Relaxed structures: P63/mmc Ti(10-10) on I4/mmm Sr4P2O(001)

5 cells of Ti(10-10) on 3 of Sr4P2O(001), with [0001] along [010]; the film is strained by +3.4% and −1.8% in the plane and −0.1% along its normal. The learned potential PET-MAD placed the film on the substrate, for up to three pairs of terminations. DFT then relaxed up to 6 Å on each side of the interface, with the rest of the substrate held and the rest of the film rigid, and the same atoms of each slab alone.

The interface (O9P18Sr36Ti50), relaxed in r2SCAN+rVV10:
113
Lattice="4.796 0 0 0 14.3879 0 0 0 48" pbc="T T F"
Sr 0.003 0.01 6.853
Sr 0.003 4.806 6.853
Sr 0.003 9.601 6.853
P 2.391 2.393 7.419
P 2.391 7.189 7.419
P 2.391 11.985 7.419
O 4.795 -0.001 9.445
O 4.795 4.795 9.445
O 4.795 9.591 9.445
Sr 2.397 0 9.562
Sr 4.793 2.398 9.566
Sr 2.397 4.796 9.562
Sr 4.793 7.194 9.566
Sr 2.397 9.592 9.562
Sr 4.793 11.99 9.566
P 2.398 2.398 11.773
P 2.398 7.194 11.773
P 2.398 11.99 11.773
Sr 0 0 12.409
Sr 0 4.796 12.409
Sr 0 9.592 12.409
Sr 2.398 2.398 14.801
Sr 2.398 7.194 14.801
Sr 2.398 11.99 14.801
P 0 0 15.437
P 0 4.796 15.437
P 0 9.592 15.437
Sr 2.398 0 17.592
Sr 0 2.398 17.592
O 2.398 2.398 17.592
Sr 2.398 4.796 17.592
Sr 0 7.194 17.592
O 2.398 7.194 17.592
Sr 2.398 9.592 17.592
Sr 0 11.99 17.592
O 2.398 11.99 17.592
P 0 0 19.747
P 0 4.796 19.747
P 0 9.592 19.747
Sr 2.398 2.398 20.383
Sr 2.398 7.194 20.383
Sr 2.398 11.99 20.383
Sr 0 0 22.775
Sr 0 4.796 22.775
Sr 0 9.592 22.775
P 2.398 2.398 23.411
P 2.398 7.194 23.411
P 2.398 11.99 23.411
O 0.001 0.003 25.358
Sr 0.001 12.001 25.437
Sr 2.399 0.006 25.49
Sr 0.001 2.39 25.474
O 0.001 4.798 25.526
O 0.001 9.598 25.481
Sr 2.399 4.809 25.64
Sr 0.001 7.202 25.613
Sr 2.399 9.582 25.615
P 2.4 2.244 27.711
P 2.4 12.118 27.654
P 2.4 7.241 27.945
Sr 0.004 14.352 28.161
Sr 0.003 4.639 28.277
Sr 0.003 9.818 28.253
Ti 2.401 2.899 30.183
Ti 2.401 11.675 30.152
Ti 2.401 5.9 30.324
Ti 2.401 8.667 30.328
Ti 2.404 0.109 30.471
Ti 0.005 7.288 31.247
Ti 0.003 1.563 31.294
Ti 0.006 4.392 31.342
Ti 0.006 10.19 31.327
Ti 0.003 13.022 31.296
Ti 2.401 1.571 32.822
Ti 2.404 4.4 32.816
Ti 2.404 7.292 32.779
Ti 2.402 10.189 32.811
Ti 2.402 13.016 32.823
Ti 0.004 0.102 33.711
Ti 0.006 5.872 33.726
Ti 0.006 8.72 33.718
Ti 0.005 2.977 33.766
Ti 0.004 11.608 33.761
Ti 2.404 0.098 35.376
Ti 2.404 2.975 35.376
Ti 2.404 5.853 35.376
Ti 2.404 8.731 35.376
Ti 2.404 11.608 35.376
Ti 0.008 1.543 36.246
Ti 0.008 4.421 36.246
Ti 0.008 7.298 36.246
Ti 0.008 10.176 36.246
Ti 0.008 13.053 36.246
Ti 2.395 1.536 37.915
Ti 2.395 4.413 37.915
Ti 2.395 7.291 37.915
Ti 2.395 10.168 37.915
Ti 2.395 13.046 37.915
Ti 4.795 0.102 38.758
Ti 4.795 2.979 38.758
Ti 4.795 5.857 38.758
Ti 4.795 8.735 38.758
Ti 4.795 11.612 38.758
Ti 2.397 0.087 40.304
Ti 2.397 2.964 40.304
Ti 2.397 5.842 40.304
Ti 2.397 8.72 40.304
Ti 2.397 11.597 40.304
Ti 4.791 1.535 41.113
Ti 4.791 4.413 41.113
Ti 4.791 7.29 41.113
Ti 4.791 10.168 41.113
Ti 4.791 13.046 41.113

The strained slab of P63/mmc Ti(10-10) alone (Ti50), relaxed in r2SCAN+rVV10:
50
Lattice="4.796 0 0 0 14.3879 0 0 0 24" pbc="T T F"
Ti 2.398 0.115 6.634
Ti 2.395 2.992 6.633
Ti 2.397 5.872 6.633
Ti 2.395 8.746 6.634
Ti 2.396 11.627 6.633
Ti 0.013 1.555 7.468
Ti 0.013 4.432 7.469
Ti 0.012 7.31 7.468
Ti 0.014 10.188 7.469
Ti 0.012 13.065 7.468
Ti 2.411 1.552 9.006
Ti 2.411 4.43 9.006
Ti 2.41 7.307 9.007
Ti 2.412 10.185 9.006
Ti 2.41 13.062 9.007
Ti 0.015 0.116 9.907
Ti 0.015 2.994 9.907
Ti 0.015 5.871 9.906
Ti 0.015 8.749 9.907
Ti 0.015 11.626 9.907
Ti 2.415 0.112 11.564
Ti 2.415 2.989 11.564
Ti 2.415 5.867 11.564
Ti 2.415 8.745 11.564
Ti 2.415 11.622 11.564
Ti 0.019 1.557 12.434
Ti 0.019 4.434 12.434
Ti 0.019 7.312 12.434
Ti 0.019 10.19 12.434
Ti 0.019 13.067 12.434
Ti 2.406 1.55 14.103
Ti 2.406 4.427 14.103
Ti 2.406 7.305 14.103
Ti 2.406 10.182 14.103
Ti 2.406 13.06 14.103
Ti 0.01 0.116 14.946
Ti 0.01 2.993 14.946
Ti 0.01 5.871 14.946
Ti 0.01 8.749 14.946
Ti 0.01 11.626 14.946
Ti 2.408 0.101 16.492
Ti 2.408 2.978 16.492
Ti 2.408 5.856 16.492
Ti 2.408 8.733 16.492
Ti 2.408 11.611 16.492
Ti 0.006 1.549 17.301
Ti 0.006 4.427 17.301
Ti 0.006 7.304 17.301
Ti 0.006 10.182 17.301
Ti 0.006 13.059 17.301
